Relaxed surfaces of SiMoTc2 (P4/mmm)

Miller indices refer to the conventional cell with roughly a = 3.0 Å, c = 6.1 Å. A slab's termination, or an adsorbate's site, needn't be the most stable one. Unless it was free, the lattice is the bulk crystal's, which may come from another functional.

A (001) slab (6 Mo, 6 Si and 12 Tc atoms), relaxed in PBEsol:
24
Lattice="4.2839 0 0 0 4.2839 0 0 0 32.5143" pbc="T T F"
Si 0 0 7.587
Tc 2.142 0 8.737
Tc 0 2.142 8.737
Mo 2.142 2.142 10.168
Mo 0 0 10.301
Tc 2.142 0 11.864
Tc 0 2.142 11.864
Si 2.142 2.142 13.247
Si 0 0 13.287
Tc 2.142 0 14.686
Tc 0 2.142 14.686
Mo 2.142 2.142 16.22
Mo 0 0 16.294
Tc 2.142 0 17.828
Tc 0 2.142 17.828
Si 2.142 2.142 19.227
Si 0 0 19.267
Tc 2.142 0 20.65
Tc 0 2.142 20.65
Mo 2.142 2.142 22.213
Mo 0 0 22.347
Tc 2.142 0 23.777
Tc 0 2.142 23.777
Si 2.142 2.142 24.927

A (001) slab (3 Mo, 3 Si and 6 Tc atoms), relaxed in PBEsol with the first 6 atoms held:
12
Lattice="3.0292 0 0 0 3.0292 0 0 0 31.0963" pbc="T T F"
Tc 1.515 1.515 11.85
Si 0 0 13.268
Tc 1.515 1.515 14.686
Mo 0 0 16.257
Tc 1.515 1.515 17.828
Si 0 0 19.246
Si 0 0 7.479
Tc 1.515 1.515 8.598
Mo 0 0 10.289
Tc 1.515 1.515 20.629
Mo 0 0 22.324
Tc 1.515 1.515 23.664

A (110) slab (7 Mo, 7 Si and 14 Tc atoms), relaxed in PBEsol:
28
Lattice="4.2839 0 0 0 5.9781 0 0 0 27.4317" pbc="T T F"
Si 2.142 0 7.197
Mo 2.142 2.989 7.252
Tc 0 1.408 7.439
Tc 0 4.57 7.439
Mo 0 2.989 9.341
Tc 2.142 1.428 9.429
Tc 2.142 4.55 9.429
Si 0 0 9.506
Mo 2.142 2.989 11.523
Si 2.142 0 11.614
Tc 0 1.431 11.583
Tc 0 4.547 11.583
Si 0 0 13.716
Tc 2.142 1.436 13.716
Mo 0 2.989 13.716
Tc 2.142 4.542 13.716
Si 2.142 0 15.818
Tc 0 1.431 15.848
Tc 0 4.547 15.848
Mo 2.142 2.989 15.908
Si 0 0 17.926
Tc 2.142 1.428 18.003
Tc 2.142 4.55 18.003
Mo 0 2.989 18.09
Tc 0 1.408 19.993
Tc 0 4.57 19.993
Si 2.142 0 20.235
Mo 2.142 2.989 20.18

A (102) slab (7 Mo, 7 Si and 14 Tc atoms), relaxed in PBEsol:
28
Lattice="3.0292 0 0 0 8.5113 0 0 0 27.4547" pbc="T T F"
Tc 1.515 8.421 7.333
Mo 0 2.131 7.363
Si 0 6.353 7.398
Tc 1.515 4.229 7.455
Mo 0 8.397 9.388
Tc 1.515 2.092 9.464
Si 0 4.184 9.475
Tc 1.515 6.231 9.473
Tc 1.515 4.103 11.526
Si 0 2.049 11.594
Mo 0 6.326 11.635
Tc 1.515 8.498 11.635
Tc 1.515 1.972 13.66
Mo 0 4.142 13.727
Si 0 8.398 13.727
Tc 1.515 6.313 13.795
Mo 0 1.958 15.82
Tc 1.515 8.297 15.819
Tc 1.515 4.181 15.929
Si 0 6.236 15.861
Tc 1.515 2.054 17.982
Si 0 4.101 17.98
Tc 1.515 6.193 17.991
Mo 0 8.398 18.067
Tc 1.515 4.055 20
Si 0 1.932 20.056
Mo 0 6.153 20.092
Tc 1.515 8.375 20.122

A (111) slab (14 Mo, 14 Si and 28 Tc atoms), relaxed in PBEsol:
56
Lattice="4.2839 0 0 0 12.7005 0 0 0 28.695" pbc="T T F"
Mo 0 3.193 7.522
Tc 2.142 4.34 8.143
Tc 0 10.778 8.079
Si 0 5.823 8.186
Si 2.142 12.033 8.248
Tc 0 0.616 8.807
Tc 2.142 6.929 8.903
Mo 2.142 1.961 9.113
Mo 0 8.472 9.198
Tc 2.142 9.909 9.799
Tc 0 3.566 9.91
Si 0 11.218 10.4
Si 2.142 4.883 10.493
Tc 0 6.21 10.836
Tc 2.142 12.556 10.821
Mo 0 1.354 11.188
Mo 2.142 7.698 11.221
Tc 2.142 2.802 11.826
Tc 0 9.15 11.792
Si 2.142 10.5 12.337
Si 0 4.184 12.431
Tc 0 11.841 12.817
Tc 2.142 5.523 12.868
Mo 2.142 0.632 13.28
Mo 0 7.021 13.338
Tc 0 2.096 13.837
Tc 2.142 8.468 13.86
Si 2.142 3.46 14.348
Si 0 9.811 14.348
Tc 2.142 11.154 14.835
Tc 0 4.825 14.858
Mo 2.142 6.289 15.415
Mo 0 12.6 15.357
Tc 2.142 1.398 15.827
Tc 0 7.78 15.878
Si 0 2.737 16.264
Si 2.142 9.121 16.358
Tc 2.142 4.119 16.869
Tc 0 10.471 16.903
Mo 0 5.567 17.507
Mo 2.142 11.923 17.474
Tc 0 0.71 17.859
Tc 2.142 7.065 17.874
Si 2.142 2.037 18.202
Si 0 8.403 18.295
Tc 0 3.355 18.785
Tc 2.142 9.712 18.896
Mo 0 11.149 19.497
Mo 2.142 4.96 19.582
Tc 2.142 12.692 19.792
Tc 0 6.304 19.888
Si 2.142 7.588 20.447
Si 0 1.097 20.509
Tc 2.142 2.581 20.552
Tc 0 8.843 20.616
Mo 0 3.727 21.173
